Relaxed structures: RbNaTe

In RbNaTe, every Na atom was replaced by K or Cs. Each began in the structure of RbNaTe, and the atoms and the lattice relaxed within its symmetry.

RbNaTe (P4/nmm), relaxed in HSE06 (VASP):
{"group": "P4/nmm", "origin": 2, "cell": {"a": 5.179, "c": 8.413}, "sites": [["Na", "2a", 0.25, 0.75, 0], ["Rb", "2c", 0.25, 0.25, 0.6549], ["Te", "2c", 0.25, 0.25, 0.2132]]}

RbNaTe (P4/nmm), relaxed in PBEsol+D3 (SIESTA):
{"group": "P4/nmm", "origin": 2, "cell": {"a": 5.11, "c": 8.228}, "sites": [["Na", "2a", 0.25, 0.75, 0], ["Rb", "2c", 0.25, 0.25, 0.6553], ["Te", "2c", 0.25, 0.25, 0.2144]]}

RbKTe (P4/nmm), relaxed in HSE06 (VASP):
{"group": "P4/nmm", "origin": 2, "cell": {"a": 5.435, "c": 9.13}, "sites": [["K", "2a", 0.25, 0.75, 0], ["Rb", "2c", 0.25, 0.25, 0.6357], ["Te", "2c", 0.25, 0.25, 0.2383]]}

RbKTe (P4/nmm), relaxed in PBEsol+D3 (SIESTA):
{"group": "P4/nmm", "origin": 2, "cell": {"a": 5.287, "c": 9.055}, "sites": [["K", "2a", 0.25, 0.75, 0], ["Rb", "2c", 0.25, 0.25, 0.6351], ["Te", "2c", 0.25, 0.25, 0.24]]}

RbCsTe (P4/nmm), unstable to distortion according to a learned potential, relaxed in PBEsol (Quantum ESPRESSO):
{"group": "P4/nmm", "origin": 2, "cell": {"a": 5.493, "c": 9.595}, "sites": [["Cs", "2a", 0.25, 0.75, 0], ["Rb", "2c", 0.25, 0.25, 0.6264], ["Te", "2c", 0.25, 0.25, 0.257]]}

RbCsTe (P4/nmm), unstable to distortion according to a learned potential, relaxed in r2SCAN (VASP):
{"group": "P4/nmm", "origin": 2, "cell": {"a": 5.606, "c": 9.763}, "sites": [["Cs", "2a", 0.25, 0.75, 0], ["Rb", "2c", 0.25, 0.25, 0.626], ["Te", "2c", 0.25, 0.25, 0.258]]}

RbCsTe (P4/nmm), unstable to distortion according to a learned potential, relaxed in PBEsol+D3 (SIESTA):
{"group": "P4/nmm", "origin": 2, "cell": {"a": 5.449, "c": 9.61}, "sites": [["Cs", "2a", 0.25, 0.75, 0], ["Rb", "2c", 0.25, 0.25, 0.6255], ["Te", "2c", 0.25, 0.25, 0.2575]]}
